Relaxed structures from a DFT study of cyclo[CH2CH2CH2CHCH] adsorbed on Ni(111)

They can include metastable forms and reference structures, such as a clean host or a free molecule. Learned potentials proposed many of the starting structures, and made any amorphous part.

A slab (C5H8Ni64, net moment 39.1 μB), relaxed in rev-vdW-DF2 with the first 32 atoms held:
77
Lattice="9.8909 0 0 -4.9455 8.5658 0 0 0 22.5" pbc="T T F"
Ni 0 0 6
Ni 2.473 0 6
Ni 4.946 0 6
Ni 7.418 0 6
Ni -1.236 2.141 6
Ni 1.236 2.141 6
Ni 3.709 2.141 6
Ni 6.182 2.141 6
Ni -2.473 4.283 6
Ni 0 4.283 6
Ni 2.473 4.283 6
Ni 4.946 4.283 6
Ni -3.709 6.424 6
Ni -1.236 6.424 6
Ni 1.236 6.424 6
Ni 3.709 6.424 6
Ni 0 1.428 8.019
Ni 2.473 1.428 8.019
Ni 4.946 1.428 8.019
Ni 7.418 1.428 8.019
Ni -1.236 3.569 8.019
Ni 1.236 3.569 8.019
Ni 3.709 3.569 8.019
Ni 6.182 3.569 8.019
Ni -2.473 5.71 8.019
Ni 0 5.71 8.019
Ni 2.473 5.71 8.019
Ni 4.946 5.71 8.019
Ni -3.709 7.852 8.019
Ni -1.236 7.852 8.019
Ni 1.236 7.852 8.019
Ni 3.709 7.852 8.019
Ni 1.247 0.705 10.046
Ni 6.186 0.71 10.029
Ni 4.948 2.844 10.029
Ni 7.422 2.848 10.024
Ni 0.001 2.853 10.019
Ni 2.483 2.854 10.016
Ni -1.236 4.999 10.024
Ni 1.241 4.995 10.028
Ni 3.718 4.995 10.024
Ni 6.188 5.003 10.031
Ni 0.004 7.138 10.024
Ni 2.478 7.139 10.027
Ni 4.952 7.143 10.037
Ni 3.692 0.697 10.064
Ni 8.677 0.703 10.054
Ni -2.471 7.153 10.057
Ni -1.237 2.149 12.025
Ni 6.191 2.138 12.03
Ni 1.23 2.189 11.976
Ni 3.725 2.15 12.023
Ni -2.464 4.268 12.015
Ni 0.004 4.286 12.024
Ni 2.48 4.289 12.022
Ni 4.947 4.272 12.021
Ni -1.207 6.407 12.012
Ni 1.246 6.423 12.028
Ni 3.696 6.409 12.015
Ni 6.181 6.39 12.027
Ni 0.021 8.563 12.019
Ni 2.478 8.562 12.03
Ni -4.938 8.56 12.095
Ni 2.485 0.013 12.218
C -3.628 8.249 13.917
H 0.294 0.151 13.967
C 2.442 0.543 14.164
H 6.12 6.027 14.216
H -1.384 6.422 14.233
H 2.308 1.627 14.262
C -3.435 6.958 14.719
H 4.482 0.018 14.831
C -1.935 6.94 15.05
C -1.52 8.419 15.093
H -4.049 7.04 15.637
H -1.706 6.395 15.977
H 3.276 0.271 16.108

A slab (C5H8Ni64, net moment 39.1 μB), relaxed in rev-vdW-DF2 with the first 32 atoms held:
77
Lattice="9.8909 0 0 -4.9455 8.5658 0 0 0 22.5" pbc="T T F"
Ni 0 0 6
Ni 2.473 0 6
Ni 4.946 0 6
Ni 7.418 0 6
Ni -1.236 2.141 6
Ni 1.236 2.141 6
Ni 3.709 2.141 6
Ni 6.182 2.141 6
Ni -2.473 4.283 6
Ni 0 4.283 6
Ni 2.473 4.283 6
Ni 4.946 4.283 6
Ni -3.709 6.424 6
Ni -1.236 6.424 6
Ni 1.236 6.424 6
Ni 3.709 6.424 6
Ni 0 1.428 8.019
Ni 2.473 1.428 8.019
Ni 4.946 1.428 8.019
Ni 7.418 1.428 8.019
Ni -1.236 3.569 8.019
Ni 1.236 3.569 8.019
Ni 3.709 3.569 8.019
Ni 6.182 3.569 8.019
Ni -2.473 5.71 8.019
Ni 0 5.71 8.019
Ni 2.473 5.71 8.019
Ni 4.946 5.71 8.019
Ni -3.709 7.852 8.019
Ni -1.236 7.852 8.019
Ni 1.236 7.852 8.019
Ni 3.709 7.852 8.019
Ni 1.247 0.712 10.016
Ni 3.712 0.703 10.03
Ni 6.186 0.707 10.024
Ni 8.656 0.712 10.018
Ni 0.005 2.854 10.028
Ni 2.482 2.854 10.024
Ni 4.952 2.862 10.03
Ni 7.419 2.858 10.024
Ni -1.232 4.996 10.024
Ni 1.242 4.997 10.027
Ni 3.716 5.002 10.037
Ni 0.005 7.134 10.029
Ni 4.957 7.13 10.046
Ni 6.184 5.012 10.057
Ni -2.49 7.121 10.063
Ni 2.496 7.128 10.054
Ni -0.006 0.047 11.976
Ni 2.489 0.009 12.023
Ni 7.418 0.007 12.025
Ni -1.231 2.144 12.024
Ni 1.245 2.147 12.022
Ni 3.711 2.131 12.021
Ni 6.191 2.127 12.015
Ni 4.945 4.249 12.026
Ni -2.443 4.265 12.012
Ni 0.011 4.282 12.027
Ni 2.461 4.269 12.015
Ni -1.213 6.421 12.018
Ni 1.243 6.42 12.031
Ni 0.01 8.563 12.03
Ni 3.718 6.42 12.093
Ni -3.696 6.436 12.219
C 5.043 6.119 13.929
H 4.023 6.588 13.978
H 4.889 3.899 14.231
H 7.28 4.28 14.226
C -3.716 6.972 14.166
H -3.843 8.057 14.261
C 5.236 4.828 14.731
H -1.673 6.435 14.816
C 6.739 4.801 15.048
C -2.729 6.277 15.087
H 4.632 4.916 15.654
H 6.973 4.254 15.972
H -2.868 6.696 16.103

A slab (C5H8Ni64, net moment 39.1 μB), relaxed in rev-vdW-DF2 with the first 32 atoms held:
77
Lattice="9.8909 0 0 -4.9455 8.5658 0 0 0 22.5" pbc="T T F"
Ni 0 0 6
Ni 2.473 0 6
Ni 4.946 0 6
Ni 7.418 0 6
Ni -1.236 2.141 6
Ni 1.236 2.141 6
Ni 3.709 2.141 6
Ni 6.182 2.141 6
Ni -2.473 4.283 6
Ni 0 4.283 6
Ni 2.473 4.283 6
Ni 4.946 4.283 6
Ni -3.709 6.424 6
Ni -1.236 6.424 6
Ni 1.236 6.424 6
Ni 3.709 6.424 6
Ni 0 1.428 8.019
Ni 2.473 1.428 8.019
Ni 4.946 1.428 8.019
Ni 7.418 1.428 8.019
Ni -1.236 3.569 8.019
Ni 1.236 3.569 8.019
Ni 3.709 3.569 8.019
Ni 6.182 3.569 8.019
Ni -2.473 5.71 8.019
Ni 0 5.71 8.019
Ni 2.473 5.71 8.019
Ni 4.946 5.71 8.019
Ni -3.709 7.852 8.019
Ni -1.236 7.852 8.019
Ni 1.236 7.852 8.019
Ni 3.709 7.852 8.019
Ni 1.245 0.711 10.02
Ni 3.707 0.703 10.036
Ni 6.184 0.71 10.024
Ni 8.656 0.71 10.018
Ni 0.004 2.852 10.027
Ni 2.48 2.853 10.028
Ni 4.951 2.858 10.03
Ni 7.418 2.857 10.025
Ni -1.232 4.995 10.024
Ni 1.243 4.996 10.028
Ni 3.716 4.997 10.028
Ni 0.002 7.135 10.028
Ni 2.488 7.134 10.037
Ni 6.186 5.016 10.065
Ni -2.486 7.123 10.062
Ni 4.965 7.127 10.05
Ni -0.014 0.034 11.983
Ni 2.481 0.005 12.032
Ni 7.417 0.003 12.024
Ni -1.231 2.14 12.022
Ni 1.244 2.146 12.024
Ni 3.712 2.135 12.029
Ni 6.185 2.13 12.02
Ni -2.449 4.259 12.014
Ni 0.016 4.277 12.022
Ni 2.474 4.276 12.025
Ni 4.942 4.26 12.018
Ni -1.209 6.419 12.015
Ni 1.247 6.421 12.028
Ni 3.709 6.423 12.034
Ni 0.011 8.564 12.028
Ni -3.702 6.426 12.266
H -2.428 4.226 14.153
C 5.4 6.289 14.171
H 4.429 6.802 14.222
C -3.272 7.021 14.192
H -3.266 8.117 14.253
H 5.066 4.114 14.495
H -1.205 6.283 14.539
C 5.578 4.987 14.938
C 7.102 4.812 15.031
C -2.222 6.238 14.966
H 7.424 4.254 15.921
H 5.138 5.134 15.944
H -2.16 6.682 15.979

A slab (C5H8Ni64, net moment 38.8 μB), relaxed in rev-vdW-DF2 with the first 32 atoms held:
77
Lattice="9.8909 0 0 -4.9455 8.5658 0 0 0 22.5" pbc="T T F"
Ni 0 0 6
Ni 2.473 0 6
Ni 4.946 0 6
Ni 7.418 0 6
Ni -1.236 2.141 6
Ni 1.236 2.141 6
Ni 3.709 2.141 6
Ni 6.182 2.141 6
Ni -2.473 4.283 6
Ni 0 4.283 6
Ni 2.473 4.283 6
Ni 4.946 4.283 6
Ni -3.709 6.424 6
Ni -1.236 6.424 6
Ni 1.236 6.424 6
Ni 3.709 6.424 6
Ni 0 1.428 8.019
Ni 2.473 1.428 8.019
Ni 4.946 1.428 8.019
Ni 7.418 1.428 8.019
Ni -1.236 3.569 8.019
Ni 1.236 3.569 8.019
Ni 3.709 3.569 8.019
Ni 6.182 3.569 8.019
Ni -2.473 5.71 8.019
Ni 0 5.71 8.019
Ni 2.473 5.71 8.019
Ni 4.946 5.71 8.019
Ni -3.709 7.852 8.019
Ni -1.236 7.852 8.019
Ni 1.236 7.852 8.019
Ni 3.709 7.852 8.019
Ni 1.244 0.726 10.046
Ni 3.71 0.726 10.046
Ni 6.185 0.714 10.025
Ni 8.66 0.714 10.026
Ni 2.477 2.845 10.048
Ni 7.423 2.851 10.03
Ni -1.232 4.986 10.025
Ni 1.237 4.993 10.02
Ni 3.716 4.993 10.02
Ni 6.185 4.986 10.026
Ni -2.469 7.139 10.025
Ni 0 7.138 10.026
Ni 2.477 7.136 10.03
Ni 4.954 7.139 10.026
Ni 0.023 2.841 10.056
Ni 4.93 2.841 10.056
Ni -1.233 2.135 12.025
Ni 6.184 2.135 12.025
Ni -0.001 4.285 12.017
Ni 2.475 4.311 11.986
Ni 4.952 4.283 12.016
Ni 7.421 4.275 12.028
Ni -1.228 6.408 12.017
Ni 1.238 6.427 12.025
Ni 3.714 6.427 12.026
Ni 6.18 6.408 12.018
Ni -2.468 8.526 12.012
Ni 0.014 8.56 12.014
Ni 2.476 8.563 12.027
Ni 4.939 8.56 12.013
Ni 1.265 2.134 12.203
Ni 3.688 2.135 12.206
H -2.455 8.042 14.107
C 1.74 2.244 14.166
C 3.2 2.257 14.166
H 1.229 3.204 14.342
H 3.694 3.224 14.345
H 0.35 0.564 14.628
H 4.615 0.597 14.626
C 2.486 0.117 15.023
C 1.27 1.047 14.993
C 3.688 1.066 14.993
H -2.454 7.987 15.875
H 1.052 1.419 16.015
H 3.902 1.44 16.014

A slab (C5H8Ni64, net moment 39.1 μB), relaxed in rev-vdW-DF2 with the first 32 atoms held:
77
Lattice="9.8909 0 0 -4.9455 8.5658 0 0 0 22.5" pbc="T T F"
Ni 0 0 6
Ni 2.473 0 6
Ni 4.946 0 6
Ni 7.418 0 6
Ni -1.236 2.141 6
Ni 1.236 2.141 6
Ni 3.709 2.141 6
Ni 6.182 2.141 6
Ni -2.473 4.283 6
Ni 0 4.283 6
Ni 2.473 4.283 6
Ni 4.946 4.283 6
Ni -3.709 6.424 6
Ni -1.236 6.424 6
Ni 1.236 6.424 6
Ni 3.709 6.424 6
Ni 0 1.428 8.019
Ni 2.473 1.428 8.019
Ni 4.946 1.428 8.019
Ni 7.418 1.428 8.019
Ni -1.236 3.569 8.019
Ni 1.236 3.569 8.019
Ni 3.709 3.569 8.019
Ni 6.182 3.569 8.019
Ni -2.473 5.71 8.019
Ni 0 5.71 8.019
Ni 2.473 5.71 8.019
Ni 4.946 5.71 8.019
Ni -3.709 7.852 8.019
Ni -1.236 7.852 8.019
Ni 1.236 7.852 8.019
Ni 3.709 7.852 8.019
Ni 1.246 0.712 10.023
Ni 3.716 0.726 10.04
Ni 6.184 0.713 10.021
Ni 8.66 0.711 10.028
Ni 0.007 2.857 10.024
Ni 2.486 2.858 10.049
Ni 7.424 2.856 10.019
Ni -1.231 4.994 10.027
Ni 3.717 4.989 10.042
Ni -2.469 7.129 10.026
Ni 0.003 7.132 10.024
Ni 2.474 7.135 10.019
Ni 4.956 7.136 10.017
Ni 4.946 2.865 10.061
Ni 1.259 4.986 10.05
Ni 6.165 4.981 10.059
Ni 0.009 0.002 12.024
Ni 7.427 0 12.026
Ni -1.225 2.139 12.025
Ni 1.215 2.123 12.009
Ni 6.224 2.119 12
Ni -2.454 4.278 12.017
Ni 0.003 4.279 12.026
Ni -3.692 6.431 12.022
Ni -1.228 6.42 12.028
Ni 1.236 6.432 12.022
Ni 3.71 6.469 11.98
Ni -2.475 8.549 12.015
Ni 0.017 8.549 12.015
Ni 3.716 2.109 12.081
Ni 2.478 4.284 12.101
Ni 4.967 4.299 12.193
C 3.654 3.892 13.845
H 3.892 1.644 13.903
H 2.705 4.498 13.949
C 4.885 4.582 14.163
H 6.542 3.175 14.438
H 4.871 5.659 14.363
C 3.65 2.537 14.561
H 2.659 2.308 14.977
C 5.764 3.688 15.032
C 4.77 2.662 15.616
H 6.29 4.267 15.806
H 5.24 1.696 15.853
H 4.33 3.061 16.545
